Relaxed structures: amorphous Si37B34P29 oxide

A learned potential made each cell by melting and quenching, and DFT then relaxed it at 0 K.

A cell of the glass, with its volume free (B12O69P10Si13), relaxed in r2SCAN+rVV10:
104
Lattice="11.109 0 0 0 11.109 0 0 0 11.109" pbc="T T T"
O 7.141 1.667 0.014
B 3.947 4.472 0.139
O 3.037 3.522 0.444
O 4.563 8.864 0.437
P 0.31 9.734 0.419
O 9.892 4.307 0.619
O 5.917 10.894 0.762
O 4.478 5.259 1.137
B 6.759 0.913 1.239
O 10.901 8.488 1.216
O 2.374 1.193 1.283
O 8.535 6.247 1.303
O 0.017 10.973 1.379
P 5.281 9.731 1.47
P 8.864 4.768 1.716
O 8.008 0.333 1.792
O 7.705 3.931 1.942
O 6.02 1.725 2.141
Si 1.295 0.484 2.221
B 3.903 5.85 2.195
O 6.339 8.874 2.226
O 2.544 6.024 2.295
O 9.81 2.051 2.542
B 10.695 8.203 2.548
O 4.377 10.173 2.615
O 2.015 10.218 2.774
P 8.827 1.049 2.924
O 9.789 4.98 3
O 4.749 6.352 3.184
O 0.396 7.378 3.233
O 9.573 8.645 3.168
B 6.523 2.183 3.295
B 3.22 10.54 3.31
O 1.112 1.385 3.555
Si 1.824 6.725 3.573
B 6.508 8.928 3.64
B 8.884 9.68 3.659
O 9.445 10.947 3.72
O 7.683 1.605 3.859
O 2.856 7.934 4.035
O 5.95 3.135 4.102
O 7.622 9.481 4.138
Si 4.347 7.416 4.341
O 3.338 0.254 4.379
O 5.542 8.484 4.47
P 9.601 4.879 4.557
O 1.676 5.635 4.726
O 8.35 4.06 4.812
Si 2.085 1.232 4.854
O 9.319 6.322 5.036
O 10.809 4.305 5.21
O 2.722 2.627 5.342
Si 6.823 3.747 5.31
O 6.233 5.244 5.684
O 4.224 6.658 5.78
B 0.873 5.274 5.851
B 10.185 7.007 5.948
O 1.192 0.602 6.033
O 9.787 8.267 6.231
O 0.165 6.409 6.423
P 4.99 5.602 6.54
O 6.843 2.88 6.633
O 4.178 4.332 6.699
Si 2.738 3.443 6.751
O 1.528 4.486 6.824
O 3.249 9.192 6.81
O 10.379 10.339 7.191
B 9.774 9.132 7.28
Si 0.543 0.186 7.432
O 5.395 6.22 7.846
O 3.91 0.278 7.882
O 2.848 2.471 8
P 3.138 10.075 7.966
O 11.057 1.494 8.202
Si 6.482 2.893 8.231
O 1.641 10.487 8.325
O 9.048 8.794 8.394
B 3.852 1.582 8.642
O 5.181 2.107 8.557
O 7.796 1.991 8.766
O 6.605 4.368 8.829
O 3.558 9.326 9.327
O 10.388 3.849 9.356
Si 5.591 5.637 9.445
O 6.082 9.055 9.454
Si 10.856 2.283 9.578
O 8.062 10.848 9.813
O 4.512 7.07 9.876
P 4.787 8.555 9.903
Si 8.9 9.446 9.854
O 3.46 1.335 10.005
O 4.44 4.614 9.992
O 9.376 6.013 9.972
P 8.124 1.254 10.053
O 9.578 1.609 10.402
P 10.514 5.021 10.391
O 6.775 6.254 10.404
O 10.375 9.913 10.382
O 0.985 2.245 10.543
O 0.715 5.59 10.602
Si 8.193 6.74 10.867
O 8.359 8.337 10.879
Si 2.527 2.081 11.048
O 1.682 9.65 11.082

A cell of the glass, with its volume free (B12O69P10Si13), relaxed in r2SCAN+rVV10:
104
Lattice="11.1406 0 0 0 11.1406 0 0 0 11.1406" pbc="T T T"
O 1.002 5.948 0.089
O 4.326 2.566 0.199
O 0.717 3.458 0.168
O 0.332 8.53 0.261
B 4.668 1.292 0.362
Si 1.515 7.473 0.354
O 3.046 4.6 0.544
B 10.165 8.952 0.542
O 10.144 10.556 0.452
O 5.653 9.407 0.553
O 9.164 1.845 0.818
Si 5.649 7.845 1.005
O 7.733 10.952 0.982
P 9.177 0.34 1.146
O 7.173 7.36 1.149
B 3.755 3.456 1.212
O 4.071 0.451 1.278
O 2.218 7.554 1.801
O 9.56 8.51 1.759
O 2.807 2.79 2.045
O 4.886 4.031 1.986
Si 8.201 7.869 2.309
O 4.785 7.729 2.353
B 3.997 10.933 2.428
B 5.998 3.553 2.511
O 0.396 1.743 2.627
O 3.222 9.843 2.606
O 9.491 0.313 2.659
O 6.18 2.098 2.712
Si 3.302 8.233 2.775
O 7.082 4.281 2.882
O 7.234 9.039 3.028
Si 1.695 2.668 3.131
O 8.416 6.612 3.29
O 4.754 0.193 3.56
P 10.522 1.091 3.612
O 1.053 4.008 3.795
P 5.915 1.16 3.892
Si 7.6 5.371 3.949
O 7.143 0.198 4.049
O 0.187 11.048 4.237
O 2.404 1.837 4.344
O 3.05 7.819 4.29
P 7.465 9.773 4.391
O 9.837 1.94 4.569
O 6.278 5.927 4.711
O 8.828 9.54 4.822
O 8.587 4.673 5.006
O 5.642 1.964 5.135
Si 1.003 4.541 5.334
O 1.55 6.043 5.348
O 6.25 9.31 5.251
Si 2.788 6.991 5.633
O 1.934 9.979 5.739
Si 0.674 10.987 5.797
Si 2.384 2.094 5.952
O 10.701 4.563 6.015
B 9.467 5.116 5.951
O 4.114 6.224 6.111
B 5.33 9.971 6.087
O 2.031 3.649 6.226
Si 5.668 5.887 6.193
O 4.198 9.241 6.319
O 5.526 0.043 6.535
O 1.117 1.223 6.471
B 5.113 1.375 6.526
O 3.734 1.614 6.602
O 10.567 10.424 6.657
O 5.751 4.351 6.778
O 9.136 6.16 6.786
O 2.327 7.914 6.92
P 2.775 9.415 6.971
O 7.995 10.727 6.997
O 6.564 6.744 7.214
P 9.355 11.016 7.4
O 9.659 1.388 7.557
O 5.813 2.08 7.62
Si 8.038 6.586 7.879
P 5.566 3.51 8.061
O 8.664 3.491 8.236
O 2.563 10.158 8.193
O 8.362 8.151 8.318
B 9.003 2.218 8.463
O 4.084 3.683 8.522
O 9.622 10.261 8.824
O 4.678 8.375 8.924
B 3.361 4.742 9.038
O 3.952 5.976 9.018
O 6.46 3.911 9.197
O 8.1 5.651 9.168
B 7.975 4.238 9.325
O 2.078 4.536 9.449
P 8.632 9.199 9.371
O 8.795 1.62 9.693
O 7.323 9.936 9.726
P 4.058 7.362 9.758
O 2.649 7.733 10.32
O 8.39 3.756 10.649
O 9.248 8.54 10.565
O 5.696 0.731 10.723
B 8.766 2.487 10.757
P 1.65 4.528 10.995
O 4.917 6.954 11.003
Si 6.538 10.552 11.027

A cell of the glass, with its volume free (B12O67P10Si12), relaxed in r2SCAN+rVV10:
101
Lattice="11.1567 0 0 0 11.1567 0 0 0 11.1567" pbc="T T T"
O 4.434 7.747 0.027
O 6.794 7.003 0.146
O 2.951 3.21 0.297
O 8.333 0.208 0.519
O 9.653 2.922 0.511
O 0.017 8.399 0.507
B 9.839 8.191 0.643
Si 8.171 3.574 0.658
B 9.043 6.091 0.799
P 5.559 7.02 0.895
O 0.606 3.808 1.112
B 10.808 2.776 1.199
O 2.22 7.874 1.203
O 8.426 5.045 1.338
B 1.062 8.71 1.297
P 2.136 3.605 1.433
O 5.017 5.661 1.371
O 9.385 7.203 1.49
O 7.373 2.813 1.844
O 7.025 9.571 1.813
P 8.109 10.746 1.811
O 11.077 1.672 1.975
O 1.123 9.857 1.953
O 2.653 4.952 2.115
O 4.546 10.188 2.166
O 5.499 7.808 2.266
O 9.356 10.067 2.471
Si 4.205 4.958 2.609
P 5.657 9.361 2.584
O 2.18 2.657 2.681
O 7.503 0.464 2.947
O 4.832 3.509 2.856
B 1.798 10.104 3.145
Si 1.057 1.591 3.171
Si 7.533 2.077 3.251
O 1.918 0.269 3.429
O 8.891 2.389 4.048
O 4.458 5.754 4.003
O 2.125 9.108 3.972
B 5.089 2.91 4.062
O 5.948 9.371 4.11
Si 9.642 9.756 4.098
O 0.632 4.451 4.169
O 1.084 6.922 4.167
O 10.926 8.896 4.235
O 6.276 2.28 4.252
O 8.333 8.893 4.546
O 0.286 1.841 4.561
B 1.084 8.364 4.639
P 1.04 5.612 4.936
O 9.61 11.153 4.899
Si 9.927 1.592 5.027
O 4.207 3.05 5.089
P 6.949 8.73 5.208
P 3.906 6.188 5.398
O 3.838 7.632 5.487
O 2.548 5.404 5.566
O 6.653 7.366 5.589
O 1.229 8.36 6.049
B 3.995 2.503 6.314
O 0.194 5.755 6.261
O 6.864 9.831 6.289
O 3.828 1.189 6.479
O 9.758 2.069 6.544
O 4.831 5.443 6.486
O 3.468 9.821 6.827
Si 2.361 8.663 7.116
O 3.887 3.339 7.428
Si 3.916 0.003 7.576
O 7.882 0.639 7.644
B 0.369 5.641 7.616
P 4.665 4.617 7.846
Si 6.899 10.55 7.759
Si 8.941 1.831 7.923
O 3.044 7.422 7.903
O 5.427 11.048 8.118
O 8.182 3.171 8.302
O 10.31 5.436 8.314
O 1.499 5.613 8.295
O 1.406 9.355 8.298
O 5.979 4.184 8.401
B 2.659 6.338 8.686
O 9.199 7.591 8.702
O 3.837 5.399 8.835
O 2.966 0.267 8.868
O 7.882 5.477 8.861
O 7.398 9.484 8.872
O 9.93 10.138 8.934
O 10.041 1.349 9.037
B 7.398 4.054 9.066
P 9.217 6.108 9.126
B 10.554 0.133 9.359
Si 8.854 9.06 9.402
Si 1.878 10.371 9.426
O 0.609 0.012 10.026
O 2.377 6.831 10.122
O 7.334 3.707 10.455
O 2.714 9.383 10.508
O 9.587 6.005 10.617
P 2.899 7.933 10.986
O 8.943 8.787 10.975

A cell of the glass, with its volume free (B11O65P9Si13), relaxed in r2SCAN+rVV10:
98
Lattice="11.0357 0 0 0 11.0357 0 0 0 11.0357" pbc="T T T"
B 4.352 4.798 0.125
Si 6.764 3.325 0.334
O 5.66 4.489 0.317
O 3.726 0.294 0.56
O 1.765 1.921 0.593
P 4.67 10.103 0.766
O 3.745 5.737 0.929
B 10.93 6.338 0.876
O 8.085 4.015 0.963
Si 9.671 4.108 1.037
O 4.043 8.855 1.149
O 6.306 2.053 1.21
O 1.161 6.734 1.215
O 1.666 4.232 1.423
P 2.273 2.838 1.736
O 10.209 5.49 1.723
Si 2.338 5.736 1.698
O 5.71 10.666 1.769
O 10.173 2.823 1.958
O 3.691 2.829 2.058
O 8.454 9.215 2.066
Si 6.291 1.034 2.451
O 7.826 0.554 2.846
O 1.397 2.379 3.003
P 8.245 10.113 3.184
P 10.888 2.465 3.259
O 6.086 5.368 3.263
O 2.541 5.848 3.296
O 7.11 3.039 3.52
B 5.85 6.698 3.642
O 4.648 7.294 3.578
O 2.559 8.518 3.695
O 5.381 1.206 3.803
O 10.454 1.165 3.776
O 3.499 10.826 3.763
P 7.015 4.392 4.042
O 8.431 5.082 4.057
O 6.912 7.39 4.15
O 10.721 3.664 4.215
O 7.03 9.773 4.175
O 9.389 10.123 4.224
Si 3.165 6.982 4.271
O 1.11 10.542 4.269
P 2.461 9.853 4.386
B 4.383 0.634 4.485
B 6.694 8.597 4.729
Si 9.734 4.747 4.951
Si 10.628 10.808 5.056
O 10.627 6.095 5.151
O 1.858 7.074 5.401
O 6.465 4.53 5.496
O 4.09 6.221 5.619
O 4.167 0.796 5.835
O 2.877 9.627 5.86
O 6.075 8.713 5.971
O 10.315 0.941 6.146
O 10.839 9.491 6.077
P 0.728 6.444 6.166
O 9.222 4.144 6.325
B 6.115 4.065 6.732
O 1.116 5.11 6.808
Si 3.305 10.892 6.89
P 4.28 6.075 7.118
O 7.546 7.004 7.19
O 0.232 7.45 7.189
B 0.33 8.91 7.173
O 6.59 2.964 7.301
P 6.465 7.964 7.292
O 5.152 4.827 7.408
O 1.98 0.468 7.486
B 9.866 4.078 7.548
Si 10.143 1.412 7.688
O 5.052 7.306 7.7
O 10.585 2.978 7.867
O 3.028 6.047 7.932
O 4.248 10.191 7.994
O 8.563 1.438 8.061
O 2.568 3.669 8.128
B 1.958 4.955 8.088
O 0.948 9.424 8.222
O 6.6 9.094 8.336
O 9.722 5.142 8.386
Si 7.139 1.995 8.492
O 6.185 0.713 8.607
B 1.137 10.833 8.576
O 10.921 0.486 8.699
Si 5.594 10.298 8.861
O 1.197 5.281 9.218
B 3.219 3.314 9.266
O 3.436 1.992 9.591
Si 10.711 5.247 9.672
O 1.844 10.891 9.843
O 7.129 2.827 9.868
O 3.642 4.282 10.127
O 5.447 10.006 10.428
Si 2.659 0.972 10.579
O 10.369 3.954 10.632
O 10.442 6.532 10.64

A cell of the glass, with its volume free (B11O68P11Si12), relaxed in r2SCAN+rVV10:
102
Lattice="10.9949 0 0 0 10.9949 0 0 0 10.9949" pbc="T T T"
Si 1.171 9.218 0.265
P 6.14 0.492 0.357
O 6.694 1.962 0.496
O 2.414 4.132 0.496
O 6.795 7.571 0.561
O 5.452 4.07 0.705
O 2.6 9.823 0.695
O 4.681 0.44 0.897
O 6.977 10.846 1.526
O 0.538 8.427 1.553
Si 3.863 10.208 1.612
O 4.877 8.969 1.691
Si 6.138 8.014 1.957
P 5.273 3.798 2.294
O 9.348 10.312 2.263
O 4.833 2.449 2.573
O 0.475 4.324 2.594
P 7.942 10.22 2.602
O 6.714 4.224 2.792
O 4.34 4.91 2.829
O 2.402 7.281 2.838
O 7.341 8.79 2.769
O 5.691 6.832 2.919
P 1.034 7.787 2.86
O 9.087 5.143 3.06
O 10.858 6.77 3.144
O 3.42 10.649 3.097
P 10.628 5.215 3.357
B 4.705 6.081 3.481
Si 7.877 4.426 3.885
O 0.767 8.884 3.949
O 7.523 10.928 3.933
B 3.386 0.041 4.388
O 8.414 3.035 4.513
O 4.229 6.333 4.717
O 10.687 5.139 4.925
O 4.424 0.805 4.955
O 5.712 3.027 5.083
O 7.515 5.394 5.172
O 2.342 10.645 5.197
O 4.928 8.867 5.33
O 3.191 2.857 5.441
Si 1.516 9.249 5.351
O 0.874 3.138 5.483
Si 7.785 10.882 5.543
P 4.607 2.23 5.604
Si 4.021 7.554 5.729
B 8.081 2.643 5.786
O 2.479 8.05 5.784
O 9.148 10.034 5.839
B 0.134 4.203 5.861
O 7.988 1.352 6.131
B 1.979 2.657 6.106
B 5.307 9.739 6.336
O 6.572 10.224 6.34
O 0.379 9.318 6.501
P 7.566 5.076 6.731
O 7.982 3.566 6.813
O 2.151 5.21 6.848
O 4.865 1.981 7.139
O 10.627 4.375 7.112
P 10.102 10.001 7.092
O 4.494 7.178 7.214
O 1.949 1.972 7.267
O 8.803 5.894 7.293
O 4.426 10.127 7.299
O 6.356 5.379 7.462
B 10.107 5.541 7.597
O 10.363 0.281 7.748
O 9.462 8.906 8.005
P 2.594 5.004 8.224
O 3.897 4.171 8.28
B 3.54 9.873 8.299
O 10.872 6.362 8.376
O 2.428 10.647 8.496
Si 4.57 2.731 8.56
Si 2.163 1.232 8.685
Si 4.191 7.302 8.78
O 1.533 4.276 9.124
O 2.934 6.274 9.056
O 3.704 8.797 9.119
O 7.283 8.187 9.317
O 3.54 1.807 9.357
O 5.888 3.024 9.432
Si 8.784 8.744 9.508
O 0.994 1.57 9.69
O 5.346 6.916 9.817
Si 0.042 6.956 9.871
O 1.152 8.134 10.044
O 6.256 10.905 10.027
B 6.481 7.551 10.223
O 9.618 7.594 10.297
O 8.895 10.159 10.26
B 10.94 2.062 10.385
B 9.958 10.936 10.632
O 9.848 1.31 10.679
O 7.799 4.12 10.67
P 1.209 4.357 10.725
P 6.563 3.381 10.783
O 10.991 3.377 10.817
O 0.492 5.742 10.866
O 0.179 10.399 10.918

A cell of the glass, with its volume free (B12O69P10Si13), relaxed in r2SCAN+rVV10:
104
Lattice="11.0187 0 0 0 11.0187 0 0 0 11.0187" pbc="T T T"
O 4.884 5.261 0.138
O 8.242 5.833 0.179
O 3.811 7.728 0.196
Si 9.833 5.355 0.28
O 8.979 10.454 0.354
O 6.317 7.353 0.589
O 8.534 8.216 0.631
Si 5.397 3.843 0.733
O 4.086 2.854 0.81
Si 4.848 6.693 0.892
P 2.571 3.286 0.969
O 3.972 10.129 0.986
O 9.987 4.002 1.134
O 10.585 6.556 1.058
P 7.721 6.957 1.14
B 8.709 9.421 1.269
O 1.836 2 1.477
O 2.386 4.502 1.746
O 6.195 4.049 2.091
O 0.757 10.892 2.297
O 4.626 6.526 2.438
B 10.006 4.136 2.522
O 1.584 7.186 2.525
O 8.583 9.617 2.547
P 1.761 0.877 2.606
Si 0.129 6.526 2.583
O 7.808 6.624 2.554
B 3.971 10.255 2.568
O 3.209 0.47 2.844
O 5.307 10.486 3.029
O 10.887 5.011 3.108
O 3.353 9.096 3.094
O 9.04 3.488 3.206
O 5.591 2.063 3.54
O 10.298 7.487 3.618
Si 5.925 3.62 3.652
Si 2.361 8.019 3.687
O 1.458 1.783 3.896
Si 5.95 0.568 4.031
Si 4.508 6.15 4.016
O 7.562 0.321 4.107
Si 8.351 9.931 4.119
O 4.685 4.54 4.171
B 8.551 3.869 4.428
O 3.154 6.865 4.511
O 7.197 3.862 4.618
O 1.185 8.716 4.613
O 10.113 1.267 4.698
O 5.746 6.803 4.804
O 7.353 8.885 4.833
O 9.842 9.634 4.751
P 10.702 8.325 4.893
P 0.479 1.413 5.093
O 9.394 4.276 5.419
O 5.381 0.553 5.555
Si 6.163 8.13 5.597
O 1.161 0.178 5.792
O 4.844 9.054 5.827
O 0.749 2.599 6.091
O 10.516 7.652 6.172
O 8.167 6.091 6.308
B 9.183 5.194 6.394
Si 4.851 10.483 6.593
O 8.236 0.85 6.948
O 2.523 5.691 6.946
O 6.637 7.672 7.094
B 7.267 6.483 7.232
O 3.43 10.962 7.154
Si 1.831 10.913 7.283
O 9.952 5.101 7.521
Si 0.553 2.489 7.705
O 5.911 10.262 7.811
O 1.374 9.538 7.901
P 8.632 1.655 8.077
O 9.965 2.414 8.076
O 1.261 1.126 8.19
O 6.867 5.568 8.205
P 2.986 6.223 8.212
O 1.222 3.746 8.388
B 5.571 5.222 8.398
O 4.576 6.14 8.368
O 7.612 2.788 8.548
O 5.3 3.854 8.59
O 2.737 7.683 8.581
B 9.927 5.802 8.667
O 9.442 7.101 8.778
B 1.699 8.663 8.972
B 10.233 8.163 9.086
O 9.555 9.452 9.102
B 5.919 9.952 9.096
O 5.531 1.4 9.165
P 6.158 2.708 9.223
O 8.78 0.794 9.441
O 0.49 8.035 9.439
B 1.9 4.165 9.467
O 2.512 5.384 9.5
O 10.339 5.134 9.797
O 4.838 9.474 9.785
O 7.15 9.912 9.798
P 8.612 10.34 9.881
O 2.369 9.445 10.151
O 1.997 3.298 10.534
O 6.456 3.206 10.673
P 3.711 9.237 10.825
